Relaxed crystal structures

Cu2TaO4 (I41/amd), relaxed in r2SCAN:
{"group": "I4_1/amd", "origin": 2, "cell": {"a": 5.766, "c": 10.642}, "sites": [["Cu", "8c", 0, 0, 0], ["Ta", "4b", 0, 0.25, 0.375], ["O", "16h", 0, 0.0128, 0.7266]]}

Cu2TaO4 (P4122), relaxed in r2SCAN:
{"group": "P4_122", "cell": {"a": 6.246, "c": 8.204}, "sites": [["Cu", "4a", 0, 0.2305, 0], ["Ta", "4b", 0.5, 0.2263, 0], ["Cu", "4c", 0.2522, 0.2522, 0.375], ["O", "8d", -0.0225, 0.2674, 0.2454], ["O", "8d", 0.5192, 0.2748, 0.2372]]}

Cu2TaO4 (P-1), relaxed in r2SCAN:
{"group": "P-1", "cell": {"a": 13.745, "b": 4.739, "c": 5.671, "alpha": 91.06, "beta": 89.67, "gamma": 90.33}, "sites": [["Ta", "2i", 0.1004, 0.9961, 0.1663], ["Ta", "2i", 0.1001, 0.496, 0.6627], ["O", "2i", 0.0359, 0.2045, 0.8626], ["O", "2i", 0.0352, 0.2961, 0.3629], ["O", "2i", 0.1371, 0.7742, 0.416], ["O", "2i", 0.1378, 0.7269, 0.9145], ["O", "2i", 0.219, 0.1997, 0.1279], ["O", "2i", 0.2195, 0.3023, 0.627], ["Cu", "2i", 0.3115, 0.2518, 0.3772], ["Cu", "2i", 0.3109, 0.2469, 0.8772], ["O", "2i", 0.4075, 0.2456, 0.1263], ["O", "2i", 0.4081, 0.2513, 0.6265], ["Cu", "1d", 0.5, 0, 0], ["Cu", "1f", 0.5, 0, 0.5], ["Cu", "2i", 0.5, 0.4974, 0.2485]]}

Cu2TaO4 (Cc), relaxed in r2SCAN:
{"group": "Cc", "cell": {"a": 51.929, "b": 4.778, "c": 5.45, "beta": 83.81}, "sites": [["O", "4a", 0, 0.9084, 0.25], ["Ta", "4a", 0.0337, 0.7594, 0.1553], ["Ta", "4a", 0.9662, 0.2407, 0.8451], ["O", "4a", 0.0264, 0.5562, 0.8835], ["O", "4a", 0.9736, 0.4439, 0.1163], ["O", "4a", 0.0507, 0.932, 0.4553], ["O", "4a", 0.9493, 0.0679, 0.5448], ["O", "4a", 0.0712, 0.5651, 0.1336], ["O", "4a", 0.9289, 0.4352, 0.8664], ["Ta", "4a", 0.0885, 0.7339, 0.4315], ["Ta", "4a", 0.9114, 0.2663, 0.5687], ["O", "4a", 0.0973, 0.9667, 0.6854], ["O", "4a", 0.9028, 0.0324, 0.3151], ["O", "4a", 0.1204, 0.5495, 0.3401], ["O", "4a", 0.8796, 0.4506, 0.662], ["Cu", "4a", 0.1361, 0.2454, 0.5355], ["Cu", "4a", 0.8644, 0.7509, 0.4677], ["O", "4a", 0.1524, 0.9836, 0.7589], ["O", "4a", 0.8481, 0.0281, 0.2522], ["Cu", "4a", 0.1671, 0.7568, 0.4831], ["O", "4a", 0.1816, 0.5115, 0.2067], ["Cu", "4a", 0.2049, 0.3643, 0.408], ["O", "4a", 0.237, 0.2565, 0.5136], ["Cu", "4a", 0.2391, 0.002, 0.762], ["Cu", "4a", 0.265, 0.5005, 0.4833], ["O", "4a", 0.2931, 0.7435, 0.453], ["Cu", "4a", 0.2911, 0.0021, 0.7043], ["Cu", "4a", 0.325, 0.6273, 0.5569]]}

Cu2TaO4 (P-1), relaxed in r2SCAN:
{"group": "P-1", "cell": {"a": 27.509, "b": 4.738, "c": 5.667, "alpha": 91.02, "beta": 89.68, "gamma": 90.32}, "sites": [["Ta", "2i", 0.206, 0.2437, 0.0438], ["Ta", "2i", 0.1057, 0.251, 0.7115], ["Ta", "2i", 0.2059, 0.7434, 0.5403], ["Ta", "2i", 0.1058, 0.7512, 0.2149], ["O", "2i", 0.1738, 0.4518, 0.7405], ["O", "2i", 0.1379, 0.0428, 0.015], ["O", "2i", 0.1734, 0.5436, 0.2407], ["O", "2i", 0.1382, 0.9512, 0.5148], ["O", "2i", 0.2244, 0.0217, 0.2938], ["O", "2i", 0.0873, 0.4731, 0.4618], ["O", "2i", 0.2248, 0.9741, 0.7923], ["O", "2i", 0.087, 0.5204, 0.9632], ["O", "2i", 0.2653, 0.4471, 0.0056], ["O", "2i", 0.0464, 0.0469, 0.7504], ["O", "2i", 0.2655, 0.5496, 0.5045], ["O", "2i", 0.0462, 0.9461, 0.2504], ["Cu", "2i", 0.3115, 0.4973, 0.2546], ["Cu", "2i", 0.3112, 0.4927, 0.7549], ["O", "2i", 0.3597, 0.4893, 0.0038], ["O", "2i", 0.3596, 0.4957, 0.504], ["Cu", "2i", 0.4059, 0.2425, 0.8774], ["Cu", "2i", 0.4056, 0.2451, 0.379], ["Cu", "2i", 0.4058, 0.7428, 0.1261], ["Cu", "2i", 0.4058, 0.7453, 0.6277], ["O", "2i", 0.4521, -0.0046, 0.7512], ["O", "2i", 0.4516, 0.9959, 0.2512], ["Cu", "1a", 0, 0, 0], ["Cu", "1b", 0, 0, 0.5], ["Cu", "1d", 0.5, 0, 0], ["Cu", "1f", 0.5, 0, 0.5]]}

Cu2TaO4 (Ccc2), relaxed in r2SCAN:
{"group": "Ccc2", "cell": {"a": 5.117, "b": 11.034, "c": 5.687}, "sites": [["Cu", "4a", 0, 0, 0], ["Cu", "4b", 0, 0.5, 0.0472], ["Ta", "4c", 0.25, 0.25, 0.2129], ["O", "8d", 0.0121, 0.1707, 0.0031], ["O", "8d", 0.0376, 0.3861, 0.2979]]}

Cu2TaO4 (P-1), relaxed in r2SCAN+rVV10:
{"group": "P-1", "cell": {"a": 13.674, "b": 4.687, "c": 5.67, "alpha": 91.02, "beta": 89.88, "gamma": 93.22}, "sites": [["Ta", "2i", 0.1002, 1.0113, 0.1662], ["Ta", "2i", 0.1021, 0.5116, 0.6615], ["O", "2i", 0.0354, 0.2139, 0.8654], ["O", "2i", 0.0341, 0.2975, 0.3662], ["O", "2i", 0.1401, 0.7913, 0.4139], ["O", "2i", 0.1405, 0.7525, 0.9119], ["O", "2i", 0.2178, 0.243, 0.1305], ["O", "2i", 0.2209, 0.327, 0.6299], ["Cu", "2i", 0.3114, 0.2603, 0.3809], ["Cu", "2i", 0.3106, 0.2557, 0.8798], ["O", "2i", 0.4064, 0.2295, 0.1285], ["O", "2i", 0.4071, 0.2356, 0.6287], ["Cu", "1d", 0.5, 0, 0], ["Cu", "1f", 0.5, 0, 0.5], ["Cu", "2i", 0.4999, 0.4978, 0.2482]]}

Cu2TaO4 (Cc), relaxed in r2SCAN+rVV10:
{"group": "Cc", "cell": {"a": 51.532, "b": 4.766, "c": 5.428, "beta": 83.88}, "sites": [["O", "4a", 0, 0.9121, 0.25], ["Ta", "4a", 0.0338, 0.7596, 0.1502], ["Ta", "4a", 0.9663, 0.2403, 0.8498], ["O", "4a", 0.0263, 0.5591, 0.8761], ["O", "4a", 0.9737, 0.441, 0.1238], ["O", "4a", 0.0508, 0.9298, 0.4525], ["O", "4a", 0.9492, 0.0701, 0.5478], ["O", "4a", 0.0713, 0.5679, 0.1279], ["O", "4a", 0.9287, 0.4326, 0.872], ["Ta", "4a", 0.0888, 0.7338, 0.428], ["Ta", "4a", 0.9111, 0.2665, 0.5721], ["O", "4a", 0.0976, 0.9627, 0.6857], ["O", "4a", 0.9024, 0.0357, 0.3154], ["O", "4a", 0.1209, 0.55, 0.3327], ["O", "4a", 0.8791, 0.4504, 0.6696], ["Cu", "4a", 0.1366, 0.2461, 0.5266], ["Cu", "4a", 0.864, 0.7499, 0.476], ["O", "4a", 0.1528, 0.9814, 0.7487], ["O", "4a", 0.8479, 0.0288, 0.2616], ["Cu", "4a", 0.1673, 0.7556, 0.4709], ["O", "4a", 0.1816, 0.5166, 0.1904], ["Cu", "4a", 0.2053, 0.368, 0.3884], ["O", "4a", 0.2368, 0.2575, 0.5061], ["Cu", "4a", 0.239, 0.0048, 0.7563], ["Cu", "4a", 0.265, 0.5004, 0.4785], ["O", "4a", 0.2932, 0.7428, 0.4514], ["Cu", "4a", 0.2911, 0.0052, 0.7007], ["Cu", "4a", 0.3248, 0.6283, 0.5665]]}

Cu2TaO4 (P21/c), relaxed in r2SCAN:
{"group": "P2_1/c", "cell": {"a": 13.959, "b": 4.863, "c": 5.622, "beta": 95.53}, "sites": [["Cu", "4e", 0.0013, 0.0281, 0.2478], ["Cu", "4e", 0.1925, 0.7468, 0.0479], ["Ta", "4e", 0.4018, 0.0009, 0.3078], ["O", "4e", 0.0988, 0.7252, 0.7747], ["O", "4e", 0.2834, 0.6883, 0.8205], ["O", "4e", 0.3666, 0.2204, 0.0439], ["O", "4e", 0.4635, 0.6981, 0.1311]]}

Cu2TaO4 (P21/c), relaxed in r2SCAN+rVV10:
{"group": "P2_1/c", "cell": {"a": 13.916, "b": 4.831, "c": 5.612, "beta": 95.58}, "sites": [["Cu", "4e", 0.0016, 0.0301, 0.2476], ["Cu", "4e", 0.1926, 0.7466, 0.0483], ["Ta", "4e", 0.4014, 0.0009, 0.3082], ["O", "4e", 0.0993, 0.7239, 0.7751], ["O", "4e", 0.2837, 0.6944, 0.8212], ["O", "4e", 0.3649, 0.2218, 0.0443], ["O", "4e", 0.4641, 0.6995, 0.1301]]}

Cu2TaO4 (Pnma), relaxed in r2SCAN+rVV10:
{"group": "Pnma", "cell": {"a": 11.02, "b": 5.655, "c": 4.914}, "sites": [["Cu", "4a", 0, 0, 0], ["Cu", "4c", 0.0478, 0.25, 0.4949], ["Ta", "4c", 0.2708, 0.25, 0.9528], ["O", "4c", 0.1013, 0.25, 0.1272], ["O", "4c", 0.423, 0.25, 0.7355], ["O", "8d", 0.1916, 0.0119, 0.6811]]}
